Relaxed point defects in AgLiAl2Zn4O8 (Pc)

Each is one defect in a periodic cell, named by the atoms that it adds and removes. Nearby atoms may have rearranged, and its site needn't be the most stable one. Unless it was free, the lattice is the bulk crystal's, which may come from another functional.

Zn in place of one O atom (Ag4Al8Li4O31Zn17, charge +2), loosely relaxed in r2SCAN:
64
Lattice="8.1947 -5.6044 0.144 -8.1947 -5.6044 -0.144 1.7309 -5.6044 -8.0605" pbc="T T T"
Al 1.699 -12.001 -8.001
Al 1.754 -6.569 -7.994
O -3.97 -9.362 -7.807
O 0.196 -7.349 -7.659
O 0.069 -12.64 -7.563
O 4.293 -9.43 -7.534
Li 4.363 -7.506 -7.285
Li 4.569 -13.042 -7.078
Zn -1.818 -11.119 -6.977
Ag 0.48 -14.784 -6.921
Ag 0.059 -9.547 -6.78
O 2.812 -12.076 -6.621
O 6.77 -10.363 -6.563
O 2.882 -6.49 -6.632
Zn -4.725 -10.302 -6.205
Zn -0.781 -6.527 -6.125
Zn 3.395 -10.291 -6.003
Zn -0.341 -12.369 -5.549
O -6.253 -9.351 -5.353
O -2.384 -7.453 -5.391
O 5.934 -7.337 -5.271
Zn -1.845 -9.351 -5.089
O 1.889 -9.365 -5.096
Zn 2.163 -7.431 -5.059
Zn 2.418 -13.098 -5.039
Zn 6.184 -9.351 -5.004
O 0.655 -6.234 -4.791
O -3.483 -10.411 -4.665
O 4.641 -10.469 -4.469
O 0.977 -11.962 -4.222
Al -3.155 -6.516 -4.082
Al 4.973 -6.474 -3.98
Al 0.969 -4.677 -4.039
Al 1.088 -10.238 -3.789
O -0.664 -4.062 -3.715
O -4.606 -7.43 -3.606
O 3.46 -7.296 -3.575
O -0.572 -9.7 -3.513
Li 3.798 -9.18 -3.318
Li -4.447 -9.385 -3.181
Ag -0.287 -7.475 -3.142
Ag 7.649 -7.661 -2.655
O -2.262 -6.411 -2.569
O 1.989 -4.686 -2.586
O 5.84 -6.412 -2.459
Zn -5.843 -6.737 -2.353
O 2.202 -10.227 -2.304
Zn -1.709 -10.281 -2.013
Zn 2.532 -6.507 -1.991
Zn -1.665 -4.626 -2.039
O -3.389 -3.671 -1.662
O -3.329 -9.331 -1.38
O 0.874 -7.315 -1.161
Zn -2.915 -7.456 -1.086
Al -4.793 -4.515 -1.06
O 1.016 -1.869 -1.103
Zn 1.27 -3.822 -0.976
Zn 5.27 -7.469 -0.876
Zn 0.881 -9.17 -0.787
O -0.356 -10.58 -0.598
O -4.463 -6.195 -0.51
O -0.371 -4.771 -0.537
O 3.706 -6.35 -0.41
Al 4.048 -4.673 0.051

Zn in place of one O atom (Ag4Al8Li4O31Zn17, charge +4), loosely relaxed in r2SCAN:
64
Lattice="8.1947 -5.6044 0.144 -8.1947 -5.6044 -0.144 1.7309 -5.6044 -8.0605" pbc="T T T"
Al 1.711 -6.535 -8.02
Al 1.592 -11.98 -7.913
O -3.917 -9.312 -7.83
O 0.127 -7.293 -7.737
O 4.245 -9.442 -7.563
Li 4.121 -7.536 -7.627
O -0.089 -12.469 -7.336
Li 4.508 -13.005 -7.142
Ag 0.499 -14.821 -6.927
Zn -2.031 -11.685 -6.758
Ag 0.316 -9.345 -6.781
O 2.853 -6.477 -6.669
O 2.773 -12.051 -6.595
O 6.771 -10.346 -6.608
Zn -4.715 -10.295 -6.324
Zn -0.802 -6.497 -6.175
Zn 3.402 -10.279 -6.001
O -6.176 -9.346 -5.38
O -2.396 -7.416 -5.394
Zn -0.203 -12.837 -5.299
O -3.001 -10.665 -5.272
O 6.046 -7.529 -5.186
O 1.872 -9.355 -5.085
Zn 2.187 -7.405 -5.083
Zn 2.522 -13.092 -5.029
Zn 6.166 -9.509 -4.982
Zn -1.835 -9.141 -4.867
O 0.651 -6.201 -4.876
O 4.591 -10.495 -4.429
O 1.025 -11.98 -4.134
Al 1.002 -4.664 -4.079
Al -3.164 -6.518 -4.036
Al 5.055 -6.531 -4.043
Al 1.099 -10.233 -3.767
O -0.612 -4.004 -3.74
O -4.588 -7.46 -3.555
O 3.485 -7.21 -3.621
O -0.553 -9.642 -3.529
Li 3.801 -9.145 -3.293
Ag -0.093 -7.302 -3.118
Li -4.588 -9.252 -2.891
O -2.208 -6.444 -2.564
O 1.982 -4.676 -2.6
Ag 7.562 -7.678 -2.504
O 5.825 -6.309 -2.504
Zn -5.952 -6.701 -2.443
O 2.213 -10.213 -2.287
Zn -1.67 -4.629 -2.075
Zn -1.699 -10.223 -1.996
Zn 2.475 -6.506 -2.001
O -3.363 -3.666 -1.664
O -3.331 -9.292 -1.368
Zn -2.932 -7.418 -1.078
O 0.759 -7.309 -1.076
O 1.015 -1.881 -1.077
Zn 5.194 -7.423 -0.951
Al -4.741 -4.532 -1.031
Zn 1.202 -3.874 -0.988
Zn 0.944 -9.166 -0.799
O -0.353 -10.534 -0.612
O -4.462 -6.211 -0.485
O -0.445 -4.781 -0.537
O 3.657 -6.323 -0.45
Al 4.016 -4.656 0.034

Zn in place of one O atom (Ag4Al8Li4O31Zn17, charge -2), loosely relaxed in r2SCAN:
64
Lattice="8.1947 -5.6044 0.144 -8.1947 -5.6044 -0.144 1.7309 -5.6044 -8.0605" pbc="T T T"
Al -2.38 -10.182 -8.114
Al 1.701 -12.107 -8.017
O -5.657 -11.262 -7.983
Ag 0.499 -14.964 -7.666
O 0.077 -12.695 -7.629
O -3.81 -9.271 -7.645
Al 2.994 -7.384 -7.608
O 4.141 -9.179 -7.533
Ag 0.519 -8.603 -7.3
Li 4.449 -12.986 -7.055
Li 5.299 -7.461 -6.806
O -1.301 -10.19 -6.707
O 2.76 -12.033 -6.597
O 6.604 -10.225 -6.556
Zn -4.918 -10.341 -6.308
Zn -0.917 -6.516 -6.335
Zn -0.654 -11.908 -5.963
Zn 3.235 -10.202 -5.978
O 3.645 -6.973 -5.976
O -6.52 -9.315 -5.576
O -2.498 -7.369 -5.467
O 1.645 -9.452 -5.142
Zn -2.14 -9.311 -5.143
O 6.043 -7.397 -5.128
Zn 2.083 -13.062 -5.037
Zn 1.981 -7.548 -4.968
Zn 6.161 -9.322 -4.873
O 0.501 -6.229 -4.918
O -3.718 -10.405 -4.703
O 0.581 -11.96 -4.462
O 4.529 -10.394 -4.448
Al 4.679 -6.573 -4.24
Al -3.305 -6.476 -4.162
Al 0.841 -4.655 -4.193
Al 0.785 -10.31 -3.885
O -0.858 -9.67 -3.65
O -4.773 -7.353 -3.723
O -0.686 -3.979 -3.615
O 3.305 -7.484 -3.461
Li -4.579 -9.355 -3.262
Ag -0.304 -7.479 -3.093
Li 3.584 -9.337 -2.97
O 1.955 -4.803 -2.82
O -2.368 -6.418 -2.671
O 5.557 -6.398 -2.628
O 1.862 -10.275 -2.473
Ag 7.57 -7.319 -2.43
Zn -5.61 -6.447 -2.169
Zn -1.714 -4.652 -2.058
Zn -1.864 -10.274 -2.013
Zn 2.415 -6.586 -2.006
O -3.635 -9.232 -1.481
O -3.375 -3.73 -1.448
O 1.238 -2.085 -1.351
Zn 1.247 -3.998 -1.227
O 0.883 -7.476 -1.122
Zn -2.919 -7.432 -1.099
Zn 5.116 -7.347 -0.916
Zn 1.118 -9.476 -0.804
O -0.344 -4.907 -0.649
O -4.486 -6.293 -0.471
O 3.49 -6.2 -0.393
Zn 7.158 -6.209 -0.037
Al 3.889 -4.537 0.039

Zn in place of one O atom (Ag4Al8Li4O31Zn17, charge -4), loosely relaxed in r2SCAN:
64
Lattice="8.1947 -5.6044 0.144 -8.1947 -5.6044 -0.144 1.7309 -5.6044 -8.0605" pbc="T T T"
Al -2.239 -10.169 -8.063
Zn 0.293 -7.9 -7.864
O 0.272 -12.924 -7.564
O -3.767 -9.323 -7.608
O 4.244 -9.36 -7.528
Li 4.59 -7.386 -7.178
Ag 0.513 -15.278 -7.096
Li 4.639 -12.99 -7.017
Ag 0.607 -10.019 -6.933
O 2.88 -12.161 -6.602
O 3.057 -6.331 -6.586
O 6.591 -10.341 -6.526
O -1.646 -10.521 -6.428
Zn -0.77 -6.564 -6.3
Zn 3.323 -10.264 -6.059
Zn -4.755 -10.125 -6.109
Zn -0.816 -12.231 -5.976
O -6.378 -9.237 -5.387
O -2.455 -7.387 -5.389
Zn 1.988 -7.41 -5.278
O 5.654 -7.434 -5.255
O 1.891 -9.364 -5.033
Zn -2.01 -9.259 -5.025
Zn 2.152 -12.966 -4.94
Zn 6.079 -9.319 -4.935
O 0.587 -6.124 -4.738
O 0.55 -11.939 -4.564
O 4.534 -10.448 -4.472
O -3.665 -10.314 -4.5
Al -3.216 -6.468 -4.109
Al 4.779 -6.439 -4.04
Al 0.886 -4.539 -4.032
Al 0.88 -10.319 -3.935
O -4.668 -7.37 -3.678
O -0.735 -3.925 -3.731
O -0.709 -9.645 -3.555
O 3.263 -7.264 -3.632
Li 3.519 -9.279 -3.231
Li -4.514 -9.27 -3.102
Ag -0.277 -7.422 -3.089
O 2.036 -10.353 -2.616
O -2.295 -6.374 -2.619
O 1.957 -4.506 -2.627
O 5.645 -6.371 -2.529
Ag 7.537 -7.719 -2.156
Zn -5.28 -6.362 -2.118
Zn 2.31 -6.381 -2.116
Zn -1.639 -10.415 -1.964
Zn -1.711 -4.539 -1.895
O -3.661 -3.822 -1.626
O -3.283 -9.327 -1.355
O 1.049 -7.635 -1.186
O 1.571 -1.731 -1.089
Zn 1.567 -9.441 -0.988
Zn 4.922 -7.473 -0.985
Zn -2.739 -7.444 -1.022
O -0.075 -5.29 -0.984
Zn 1.07 -3.655 -0.919
O -0.043 -10.523 -0.747
O -4.211 -6.278 -0.464
O 3.461 -6.208 -0.513
Al 0.409 -0.899 -0.061
Al 0.143 -6.707 -0.001
Al 3.965 -4.612 0.029

Zn in place of one O atom (Ag4Al8Li4O31Zn17, charge +3, atomic moments summing to 0.7 μB), loosely relaxed in r2SCAN:
64
Lattice="8.1947 -5.6044 0.144 -8.1947 -5.6044 -0.144 1.7309 -5.6044 -8.0605" pbc="T T T"
Al 1.667 -11.988 -7.966
Al 1.732 -6.547 -7.999
O -3.949 -9.343 -7.796
O 0.167 -7.324 -7.679
O 4.275 -9.422 -7.553
Li 4.224 -7.488 -7.498
O 0.016 -12.573 -7.448
Li 4.557 -13.017 -7.107
Ag 0.481 -14.827 -6.954
Zn -1.73 -11.432 -6.86
Ag 0.037 -9.507 -6.82
O 2.814 -12.054 -6.617
O 6.754 -10.342 -6.586
O 2.851 -6.471 -6.633
Zn -4.733 -10.297 -6.237
Zn -0.782 -6.494 -6.137
Zn 3.387 -10.259 -6.01
Zn -0.207 -12.76 -5.357
O -6.261 -9.315 -5.378
O -2.383 -7.422 -5.405
O 6.011 -7.308 -5.258
O 1.842 -9.365 -5.134
Zn 2.156 -7.428 -5.067
Zn 2.527 -13.095 -5.049
Zn 6.146 -9.378 -5.022
Zn -1.88 -9.266 -5.015
O 0.642 -6.216 -4.802
O -3.434 -10.426 -4.749
O 4.617 -10.458 -4.455
O 1.045 -11.988 -4.154
Al -3.145 -6.499 -4.071
Al 0.967 -4.657 -4.061
Al 4.984 -6.469 -3.988
Al 1.098 -10.239 -3.797
O -0.659 -3.995 -3.753
O -0.574 -9.708 -3.561
O -4.57 -7.443 -3.583
O 3.466 -7.29 -3.594
Li 3.813 -9.172 -3.257
Li -4.458 -9.374 -3.149
Ag -0.234 -7.47 -3.136
O -2.228 -6.409 -2.572
O 1.977 -4.677 -2.603
Ag 7.618 -7.669 -2.53
O 5.835 -6.395 -2.465
Zn -5.916 -6.718 -2.445
O 2.217 -10.219 -2.291
Zn -1.659 -4.617 -2.062
Zn -1.701 -10.269 -2.028
Zn 2.499 -6.508 -2.009
O -3.371 -3.678 -1.632
O -3.321 -9.324 -1.394
Zn -2.942 -7.45 -1.118
O 0.829 -7.307 -1.134
O 1.046 -1.86 -1.068
Al -4.754 -4.542 -1.002
Zn 1.247 -3.839 -0.987
Zn 5.227 -7.449 -0.888
Zn 0.934 -9.17 -0.807
O -0.35 -10.555 -0.619
O -4.425 -6.208 -0.458
O -0.404 -4.768 -0.533
O 3.677 -6.332 -0.438
Al 4.029 -4.659 0.027

Zn in place of one O atom (Ag4Al8Li4O31Zn17, charge -3, atomic moments summing to 0.6 μB), loosely relaxed in r2SCAN:
64
Lattice="8.1947 -5.6044 0.144 -8.1947 -5.6044 -0.144 1.7309 -5.6044 -8.0605" pbc="T T T"
Al -2.327 -10.215 -8.074
Al 1.837 -12.291 -8.038
Zn 0.299 -7.829 -7.847
O 0.236 -12.899 -7.556
O -3.815 -9.343 -7.618
O 4.234 -9.367 -7.531
Ag 0.507 -15.236 -7.096
Li 4.613 -7.427 -7.141
Li 4.602 -13.001 -7.015
Ag 0.698 -9.963 -6.899
O 2.861 -12.146 -6.595
O 3.081 -6.356 -6.592
O -1.508 -10.41 -6.527
O 6.586 -10.342 -6.54
Zn -0.828 -6.561 -6.284
Zn -4.78 -10.145 -6.099
Zn -0.804 -12.189 -5.969
Zn 3.375 -10.278 -6.027
O -6.37 -9.236 -5.382
O -2.478 -7.401 -5.398
Zn 2.021 -7.416 -5.255
O 5.681 -7.404 -5.27
O 1.901 -9.375 -5.038
Zn -2.002 -9.265 -5.031
Zn 6.094 -9.301 -4.962
Zn 2.139 -12.962 -4.934
O 0.596 -6.131 -4.788
O 0.551 -11.922 -4.548
O -3.628 -10.337 -4.532
O 4.562 -10.441 -4.437
Al -3.216 -6.483 -4.106
Al 0.884 -4.556 -4.055
Al 4.803 -6.453 -4.028
Al 0.898 -10.311 -3.911
O -4.673 -7.376 -3.682
O -0.735 -3.947 -3.749
O -0.701 -9.639 -3.561
O 3.292 -7.289 -3.623
Li 3.577 -9.278 -3.17
Li -4.526 -9.289 -3.125
Ag -0.267 -7.41 -3.141
O 2.056 -10.309 -2.585
O -2.3 -6.407 -2.608
O 1.93 -4.554 -2.629
O 5.67 -6.38 -2.518
Ag 7.528 -7.751 -2.147
Zn -5.284 -6.359 -2.14
Zn 2.318 -6.417 -2.122
Zn -1.655 -10.392 -1.983
Zn -1.707 -4.57 -1.997
O -3.573 -3.833 -1.546
O -3.304 -9.342 -1.371
O 0.983 -7.592 -1.192
O 1.554 -1.743 -1.161
Zn 1.476 -9.408 -0.981
Zn -2.766 -7.47 -1.014
Zn 4.927 -7.445 -0.962
Zn 1.109 -3.664 -0.955
O -0.173 -5.202 -0.855
O -0.08 -10.566 -0.743
O -4.252 -6.312 -0.45
O 3.437 -6.226 -0.51
Al 0.47 -0.913 -0.07
Al 3.952 -4.626 0.019

Zn in place of one Ag atom (Ag3Al8Li4O32Zn17, charge +1), relaxed in r2SCAN:
64
Lattice="8.1947 -5.6044 0.144 -8.1947 -5.6044 -0.144 1.7309 -5.6044 -8.0605" pbc="T T T"
Al 1.761 -12.097 -8.009
Al 1.789 -6.583 -8.039
O 0.132 -12.722 -7.718
O -3.889 -9.427 -7.688
O 0.238 -7.438 -7.629
O 4.304 -9.431 -7.531
Li 4.518 -13.052 -7.061
Zn 0.48 -9.352 -7.093
Li 4.539 -7.45 -7.079
Ag 0.558 -14.861 -7.042
O -1.274 -10.189 -6.725
O 2.833 -12.097 -6.602
O 2.848 -6.526 -6.623
O 6.764 -10.368 -6.534
Zn -4.824 -10.315 -6.173
Zn -0.821 -12.096 -6.1
Zn -0.806 -6.518 -6.087
Zn 3.379 -10.295 -6.013
O 1.635 -9.348 -5.438
O -2.461 -7.42 -5.426
O -6.334 -9.357 -5.315
O 5.76 -7.426 -5.301
Zn -2.094 -9.32 -5.092
Zn 2.149 -13.042 -5.003
Zn 6.141 -9.346 -4.969
Zn 2.145 -7.457 -5.033
O 0.595 -11.874 -4.747
O 0.608 -6.289 -4.74
O -3.605 -10.481 -4.614
O 4.551 -10.436 -4.443
Al 0.869 -10.273 -4.07
Al -3.288 -6.514 -4.115
Al 4.915 -6.552 -3.982
Al 0.905 -4.703 -4.02
O -0.741 -9.655 -3.686
O -0.713 -4.071 -3.668
O -4.772 -7.369 -3.634
O 3.418 -7.418 -3.535
Li -4.55 -9.365 -3.197
Li 3.699 -9.353 -3.004
Ag -0.336 -7.511 -2.997
Ag 7.869 -7.51 -2.87
O 1.951 -10.25 -2.657
O -2.336 -6.446 -2.634
O 1.936 -4.751 -2.57
O 5.848 -6.48 -2.49
Zn -1.684 -10.314 -2.069
Zn -5.667 -6.453 -2.121
Zn -1.655 -4.705 -2.06
Zn 2.539 -6.547 -1.973
O -3.323 -9.381 -1.403
O -3.285 -3.762 -1.4
O 1.016 -1.865 -1.172
Zn -2.95 -7.476 -1.082
O 0.96 -7.431 -1.132
Zn 1.254 -9.383 -0.99
Zn 1.322 -3.773 -0.998
Zn 5.28 -7.471 -0.917
O -0.286 -10.603 -0.678
O -4.47 -6.312 -0.522
O -0.339 -4.793 -0.474
O 3.733 -6.364 -0.396
Al -4.111 -4.638 -0.085
Al 4.063 -4.679 0.06

Zn in place of one Al atom (Ag4Al7Li4O32Zn17, charge -1), relaxed in r2SCAN:
64
Lattice="8.1947 -5.6044 0.144 -8.1947 -5.6044 -0.144 1.7309 -5.6044 -8.0605" pbc="T T T"
Al -2.414 -10.272 -8.132
Zn 1.785 -12.147 -8.014
Al 1.784 -6.537 -8.036
O -0.018 -12.812 -7.666
O -3.9 -9.429 -7.655
O 0.165 -7.156 -7.686
O 4.312 -9.408 -7.537
Ag 0.593 -14.871 -7.057
Li 4.555 -13.061 -7.074
Li 4.532 -7.445 -7.063
Ag 0.573 -9.352 -7.02
O -1.482 -10.313 -6.646
O 2.844 -6.5 -6.612
O 3.016 -12.13 -6.491
O 6.745 -10.333 -6.522
Zn -0.822 -12.084 -6.079
Zn -4.796 -10.299 -6.136
Zn -0.79 -6.485 -6.081
Zn 3.402 -10.3 -6.003
O -2.42 -7.422 -5.407
O -6.332 -9.362 -5.314
O 5.731 -7.421 -5.272
O 1.869 -9.334 -5.162
Zn -2.056 -9.319 -5.07
Zn 2.163 -13.046 -5.027
Zn 6.134 -9.321 -4.969
Zn 2.164 -7.423 -4.999
O 0.614 -11.874 -4.726
O 0.613 -6.284 -4.706
O -3.607 -10.456 -4.555
O 4.591 -10.435 -4.407
Al -3.299 -6.526 -4.131
Al 0.919 -10.29 -4.012
Al 4.934 -6.528 -3.954
Al 0.914 -4.695 -4.004
O -0.7 -9.664 -3.666
O -0.709 -4.056 -3.707
O -4.759 -7.411 -3.635
O 3.456 -7.389 -3.511
Li -4.53 -9.363 -3.177
Li 3.655 -9.354 -3.034
Ag -0.386 -7.479 -2.907
Ag 7.887 -7.532 -2.86
O 1.991 -10.347 -2.605
O -2.38 -6.457 -2.638
O 1.994 -4.707 -2.596
O 5.884 -6.474 -2.478
Zn -5.664 -6.527 -2.122
Zn -1.702 -4.698 -2.088
Zn -1.661 -10.305 -2.048
Zn 2.562 -6.506 -1.972
O -3.328 -9.398 -1.419
O -3.353 -3.765 -1.397
O 1.108 -7.544 -1.277
Zn -2.968 -7.48 -1.072
O 1 -1.86 -1.148
Zn 1.32 -9.408 -0.994
Zn 1.291 -3.789 -0.986
Zn 5.286 -7.486 -0.905
O -0.318 -4.797 -0.762
O -0.238 -10.561 -0.699
O -4.513 -6.335 -0.533
O 3.747 -6.347 -0.391
Al 4.065 -4.67 0.065

Al in place of one O atom (Ag4Al9Li4O31Zn16, charge +1), loosely relaxed in r2SCAN:
64
Lattice="8.1947 -5.6044 0.144 -8.1947 -5.6044 -0.144 1.7309 -5.6044 -8.0605" pbc="T T T"
Al 1.633 -11.962 -7.967
Al 1.771 -6.506 -7.985
O -3.981 -9.312 -7.792
O -0.082 -12.47 -7.673
O 0.228 -7.33 -7.735
O 4.301 -9.425 -7.551
Li 4.331 -7.459 -7.385
Li 4.55 -13.025 -7.056
Al -1.484 -11.518 -6.961
Ag 0.452 -14.768 -6.928
Ag -0.102 -9.483 -6.904
O 2.779 -12.037 -6.616
O 6.761 -10.502 -6.628
O 2.91 -6.433 -6.644
Zn -4.652 -10.262 -6.181
Zn -0.767 -6.622 -6.144
Zn 3.405 -10.259 -5.999
O -2.289 -12.456 -5.657
O -2.428 -7.422 -5.418
O -6.167 -9.405 -5.291
Zn -1.821 -9.331 -5.164
Zn -0.35 -13.107 -5.101
Zn 2.3 -13.109 -5.094
O 1.941 -9.331 -5.06
Zn 2.232 -7.422 -5.094
Zn 6.397 -9.553 -4.976
O 0.699 -6.259 -4.857
O -3.471 -10.257 -4.585
O 4.689 -10.428 -4.488
O 0.956 -11.902 -4.11
Al -3.215 -6.507 -4.119
Al 5.001 -6.339 -4.03
Al 1.02 -4.732 -4.029
Al 1.065 -10.167 -3.795
O -4.674 -7.388 -3.654
O 3.527 -7.241 -3.611
O -0.568 -9.592 -3.487
O -0.63 -4.309 -3.537
Li 3.848 -9.149 -3.308
Li -4.498 -9.33 -3.214
Ag -0.286 -7.363 -3.163
Zn -6.059 -6.667 -2.572
O -2.345 -6.447 -2.595
O 2.014 -4.717 -2.558
Ag 7.607 -7.846 -2.466
O 5.899 -6.42 -2.517
O 2.208 -10.18 -2.251
Zn -1.7 -10.273 -2.05
Zn 2.502 -6.55 -2.019
Zn -1.722 -4.718 -1.946
O -3.398 -3.667 -1.66
O -3.37 -9.388 -1.42
Zn -2.988 -7.534 -1.182
O 0.805 -7.276 -1.137
O 1.079 -1.823 -1.053
Al -4.766 -4.515 -0.976
Zn 1.276 -3.813 -0.987
Zn 5.252 -7.445 -0.922
Zn 0.899 -9.135 -0.78
O -0.379 -10.521 -0.579
O 3.668 -6.39 -0.452
O -0.37 -4.714 -0.486
O -4.32 -6.119 -0.32
Al 4.021 -4.718 0.025

Al in place of one O atom (Ag4Al9Li4O31Zn16, charge +3), loosely relaxed in r2SCAN:
64
Lattice="8.1947 -5.6044 0.144 -8.1947 -5.6044 -0.144 1.7309 -5.6044 -8.0605" pbc="T T T"
O -2.604 -11.891 -8.053
Al -2.279 -10.099 -8.125
Al 1.823 -12.093 -7.965
Al 1.885 -6.614 -8.03
Al 5.812 -10.298 -7.936
O -3.83 -9.379 -7.657
O 0.311 -7.311 -7.629
O 0.258 -12.799 -7.498
O 4.32 -9.404 -7.54
Ag 0.611 -15.017 -7.118
Li 4.606 -12.968 -6.985
Ag -0.064 -9.558 -6.913
O 2.908 -12.051 -6.576
O 3.021 -6.503 -6.605
Al -3.416 -12.129 -6.505
O 6.805 -10.396 -6.499
Zn -4.986 -9.991 -6.233
Zn -0.767 -6.576 -6.06
Zn -0.583 -11.895 -5.977
Zn 3.38 -10.213 -5.972
O 1.729 -9.291 -5.354
Zn -1.914 -9.353 -5.265
O -2.449 -7.443 -5.333
O -6.384 -9.256 -5.243
O 5.805 -7.471 -5.235
O -3.452 -10.803 -5.149
Zn 2.191 -12.966 -5.042
Zn 2.137 -7.449 -4.952
Zn 6.183 -9.45 -4.932
O 0.662 -6.244 -4.725
O 0.68 -11.841 -4.462
O 4.572 -10.451 -4.409
Al 0.857 -10.113 -4.044
Al -3.286 -6.518 -4.04
Al 0.927 -4.683 -3.962
Al 4.98 -6.579 -3.836
O -0.788 -9.584 -3.638
O -4.787 -7.373 -3.588
O -0.688 -4.055 -3.618
O 3.459 -7.366 -3.487
Li 3.726 -9.331 -3.008
Li -4.603 -9.228 -3.023
Ag -0.371 -7.427 -2.974
Ag 7.724 -7.571 -2.738
O 1.967 -10.102 -2.65
Zn -6.096 -6.38 -2.581
O -2.41 -6.414 -2.507
O 2.004 -4.714 -2.545
O 5.866 -6.313 -2.39
Zn -1.63 -10.172 -1.959
Zn -1.653 -4.676 -2.018
Zn 2.562 -6.525 -1.917
O -3.308 -3.7 -1.462
O -3.377 -9.254 -1.312
O 0.973 -7.408 -1.129
O 1.207 -1.89 -1.122
Zn 1.326 -9.306 -0.981
Zn -2.682 -7.44 -0.927
Zn 1.206 -3.891 -0.945
Zn 5.355 -7.426 -0.819
O -0.13 -10.633 -0.7
Li -5.169 -7.909 -0.71
O -0.362 -4.884 -0.518
O 3.763 -6.357 -0.363

Al in place of one O atom (Ag4Al9Li4O31Zn16, charge +5), loosely relaxed in r2SCAN:
64
Lattice="8.1947 -5.6044 0.144 -8.1947 -5.6044 -0.144 1.7309 -5.6044 -8.0605" pbc="T T T"
Al 1.758 -12.104 -7.981
Al 1.827 -6.6 -7.963
Li 4.199 -7.85 -7.719
O -3.804 -9.7 -7.607
O 4.23 -9.631 -7.584
O 0.251 -7.32 -7.628
O 0.148 -12.731 -7.53
Ag 0.533 -14.939 -7.111
Li 4.643 -12.994 -7.014
Ag 0.458 -9.463 -6.807
Al -3.284 -11.458 -6.718
O 2.866 -12.125 -6.601
O 6.765 -10.344 -6.555
O 3.124 -6.405 -6.632
Zn -5.14 -9.91 -6.191
Zn -0.78 -6.497 -6.132
Zn 3.394 -10.328 -5.968
Zn -0.457 -12.404 -5.749
O 5.795 -7.217 -5.494
O -2.401 -7.409 -5.374
O -6.5 -9.144 -5.24
O -3.325 -10.532 -5.099
Zn 2.288 -12.912 -4.969
Zn 6.149 -9.397 -5.008
O 1.915 -9.32 -5.025
Zn 2.216 -7.387 -4.993
O 0.719 -6.19 -4.878
Zn -1.925 -9.137 -4.773
O 0.747 -11.836 -4.367
O 4.608 -10.452 -4.423
Al -3.213 -6.498 -4.042
Al 5.03 -6.481 -3.976
Al 0.877 -4.667 -4.001
Al 1.045 -10.198 -3.767
O -0.758 -4.072 -3.685
O -4.685 -7.412 -3.6
O 3.527 -7.269 -3.568
O -0.583 -9.558 -3.463
Li 3.807 -9.161 -3.277
Ag -0.229 -7.237 -3.073
Li -4.59 -9.274 -2.966
Ag 7.769 -7.655 -2.692
O 1.986 -4.751 -2.619
O -2.337 -6.486 -2.522
O 5.932 -6.375 -2.509
O 2.226 -10.287 -2.253
Zn -5.886 -6.756 -2.314
Zn -1.698 -10.259 -1.955
Zn 2.602 -6.533 -1.963
Zn -1.699 -4.697 -2.036
O -3.351 -3.687 -1.611
O -3.347 -9.346 -1.367
O 0.985 -7.409 -1.122
Al -4.67 -4.622 -1.028
Zn 1.206 -3.981 -1.02
O 1.087 -1.981 -1.002
Zn 0.984 -9.247 -0.869
Zn -2.882 -7.47 -0.95
Zn 5.369 -7.475 -0.91
O -0.234 -10.66 -0.663
O -0.406 -4.915 -0.571
O 3.792 -6.428 -0.409
O -4.46 -6.286 -0.334
Al 4.054 -4.743 0.05

Al in place of one O atom (Ag4Al9Li4O31Zn16, charge -1), loosely relaxed in r2SCAN:
64
Lattice="8.1947 -5.6044 0.144 -8.1947 -5.6044 -0.144 1.7309 -5.6044 -8.0605" pbc="T T T"
Al -2.384 -10.243 -8.106
Al 1.808 -12.235 -8.049
Al 0.192 -7.841 -7.784
O -3.856 -9.356 -7.654
O 0.2 -12.82 -7.584
O 4.257 -9.38 -7.522
Ag 0.497 -15.094 -7.078
Li 4.577 -13.012 -7.031
Li 4.687 -7.461 -7.043
Ag 0.769 -9.949 -6.818
O 2.84 -12.098 -6.612
O -1.416 -10.297 -6.624
O 3.131 -6.387 -6.583
O 6.624 -10.372 -6.536
Zn -0.866 -6.553 -6.156
Zn -4.797 -10.142 -6.114
Zn -0.812 -12.145 -5.985
Zn 3.448 -10.289 -5.992
O -6.358 -9.217 -5.381
O -2.509 -7.416 -5.396
O 5.714 -7.404 -5.291
Zn 2.066 -7.388 -5.212
O 1.914 -9.357 -5.045
Zn -2.018 -9.274 -5.04
Zn 6.135 -9.3 -4.961
Zn 2.136 -12.938 -4.946
O 0.629 -6.101 -4.8
O 0.559 -11.868 -4.602
O -3.615 -10.35 -4.579
O 4.602 -10.437 -4.408
Al -3.23 -6.502 -4.092
Al 4.825 -6.455 -4.055
Al 0.903 -4.534 -4.054
Al 0.902 -10.292 -3.897
O -4.698 -7.366 -3.677
O -0.714 -3.927 -3.71
O -0.7 -9.617 -3.573
O 3.331 -7.31 -3.608
Li 3.576 -9.298 -3.152
Ag -0.237 -7.408 -3.213
Li -4.513 -9.3 -3.149
O -2.283 -6.469 -2.609
O 5.709 -6.366 -2.564
O 1.944 -4.603 -2.631
O 2.017 -10.282 -2.541
Ag 7.463 -7.796 -2.058
Zn 2.338 -6.458 -2.12
Zn -5.323 -6.36 -2.146
Zn -1.731 -4.65 -2.068
Zn -1.655 -10.378 -2.005
O -3.537 -3.89 -1.548
O -3.288 -9.366 -1.362
O 1.473 -1.791 -1.27
O 0.915 -7.551 -1.212
Zn 4.908 -7.47 -1.084
Zn 1.346 -9.396 -0.953
Zn -2.819 -7.485 -1.014
Zn 1.228 -3.711 -0.997
O -0.162 -10.663 -0.669
O -0.236 -5.06 -0.748
O 3.464 -6.258 -0.514
O -4.318 -6.343 -0.44
Al 0.551 -0.965 -0.051
Al 3.977 -4.656 0.024
